Relaxed structures: P63/mmc Tm(10-10) on Pbcn CaNb2O6(100)

3 cells of Tm(10-10) on 2 of CaNb2O6(100), with [0001] along [010]; the film is strained by +4.5% and −2.2% in the plane and −0.8% along its normal. The learned potential PET-MAD placed the film on the substrate, for up to three pairs of terminations. DFT then relaxed up to 6 Å on each side of the interface, with the rest of the substrate held and the rest of the film rigid, and the same atoms of each slab alone.

The interface (Ca12Nb24O72Tm24), relaxed in r2SCAN+rVV10:
132
Lattice="0 5.7365 0 -10.4126 0 0 0 0 48" pbc="T T F"
Ca -6.434 4.185 6.886
Ca -1.227 4.185 6.886
O -7.246 2.338 7.671
O -2.04 2.338 7.671
O -9.829 3.453 7.808
O -4.623 3.453 7.808
O -5.349 0.3 7.876
O -0.143 0.3 7.876
O -7.862 5.35 7.974
O -2.656 5.35 7.974
Nb -6.765 1.117 8.864
Nb -1.559 1.117 8.864
Nb -9.363 4.713 8.975
Nb -4.157 4.713 8.975
O -8.476 0.835 10.057
O -3.269 0.835 10.057
O -5.86 4.96 10.108
O -0.654 4.96 10.108
O -5.861 2.091 10.284
O -0.654 2.091 10.284
O -8.458 3.67 10.331
O -3.252 3.67 10.331
Nb -9.375 1.801 11.474
Nb -4.169 1.801 11.474
Nb -6.767 3.944 11.477
Nb -1.561 3.944 11.477
O -7.869 2.479 12.465
O -2.663 2.479 12.465
O -5.266 3.258 12.465
O -0.059 3.258 12.465
O -9.922 0.541 12.618
O -4.716 0.541 12.618
O -7.319 5.195 12.618
O -2.113 5.195 12.618
Ca -6.508 1.287 13.946
Ca -1.302 1.287 13.946
Ca -9.111 4.449 13.946
Ca -3.905 4.449 13.946
O -8.3 0.541 15.275
O -3.093 0.541 15.275
O -5.697 5.195 15.275
O -0.49 5.195 15.275
O -10.353 2.479 15.427
O -5.147 2.479 15.427
O -7.75 3.258 15.427
O -2.544 3.258 15.427
Nb -8.851 1.794 16.419
Nb -3.644 1.794 16.419
Nb -6.248 3.942 16.419
Nb -1.041 3.942 16.419
O -7.163 2.077 17.583
O -1.956 2.077 17.583
O -9.766 3.659 17.583
O -4.56 3.659 17.583
O -9.766 0.791 17.801
O -4.56 0.791 17.801
O -7.163 4.945 17.801
O -1.956 4.945 17.801
Nb -6.248 1.074 18.965
Nb -1.041 1.074 18.965
Nb -8.851 4.662 18.965
Nb -3.644 4.662 18.965
O -7.75 0.39 19.956
O -2.544 0.39 19.956
O -10.353 5.347 19.956
O -5.147 5.347 19.956
O -5.697 2.327 20.108
O -0.49 2.327 20.108
O -8.3 3.41 20.108
O -3.093 3.41 20.108
Ca -9.111 1.581 21.437
Ca -3.905 1.581 21.437
Ca -6.508 4.156 21.437
Ca -1.302 4.156 21.437
O -7.319 2.327 22.766
O -2.113 2.327 22.766
O -9.922 3.41 22.766
O -4.716 3.41 22.766
O -5.266 0.39 22.918
O -0.059 0.39 22.918
O -7.869 5.347 22.918
O -2.663 5.347 22.918
Nb -6.788 1.062 23.902
Nb -1.587 1.06 23.901
Nb -9.401 4.69 23.894
Nb -4.196 4.691 23.893
O -8.522 0.773 25.063
O -3.307 0.76 25.089
O -5.904 4.995 25.087
O -0.698 4.993 25.1
O -5.964 2.127 25.37
O -0.774 2.144 25.353
O -8.575 3.666 25.408
O -3.382 3.653 25.411
Nb -9.431 1.845 26.363
Nb -4.212 1.843 26.395
Nb -6.805 3.964 26.432
Nb -1.642 3.985 26.434
O -7.969 2.542 27.531
O -2.779 2.567 27.568
O -5.426 3.169 27.595
O -0.244 3.159 27.557
O -9.956 0.604 27.653
O -4.729 0.6 27.696
O -7.261 5.279 27.68
O -2.082 5.272 27.715
Tm -6.505 1.414 28.646
Tm -1.305 1.417 28.642
Ca -9.132 4.361 28.688
Ca -3.937 4.413 28.827
Tm -9.134 1.248 31.259
Tm -6.962 3.741 31.649
Tm -3.957 2.256 31.737
Tm -0.929 3.684 31.652
Tm -3.961 5.381 33.473
Tm -7.312 0.428 33.747
Tm -0.61 0.431 33.713
Tm -9.166 3.18 34.458
Tm -5.684 3.028 34.732
Tm -2.237 3.023 34.728
Tm -9.165 0.193 36.63
Tm -5.694 0.193 36.63
Tm -2.224 0.193 36.63
Tm -7.433 3.063 37.734
Tm -3.962 3.063 37.734
Tm -0.491 3.063 37.734
Tm -7.437 0.19 39.716
Tm -3.966 0.19 39.716
Tm -0.495 0.19 39.716
Tm -9.174 3.062 40.843
Tm -5.703 3.062 40.843
Tm -2.233 3.062 40.843

The strained slab of P63/mmc Tm(10-10) alone (Tm24), relaxed in r2SCAN+rVV10:
24
Lattice="0 5.7365 0 -10.4126 0 0 0 0 24" pbc="T T F"
Tm -9.16 0.311 7.058
Tm -5.689 0.311 7.058
Tm -2.218 0.311 7.058
Tm -7.424 3.18 8.106
Tm -3.954 3.18 8.106
Tm -0.483 3.18 8.106
Tm -7.424 0.311 9.957
Tm -3.953 0.311 9.957
Tm -0.482 0.311 9.957
Tm -9.161 3.18 11.066
Tm -5.69 3.18 11.066
Tm -2.219 3.18 11.066
Tm -9.155 0.313 13.072
Tm -5.685 0.313 13.072
Tm -2.214 0.313 13.072
Tm -7.423 3.183 14.176
Tm -3.952 3.183 14.176
Tm -0.481 3.183 14.176
Tm -7.427 0.31 16.159
Tm -3.956 0.31 16.159
Tm -0.485 0.31 16.159
Tm -9.164 3.182 17.285
Tm -5.694 3.182 17.285
Tm -2.223 3.182 17.285
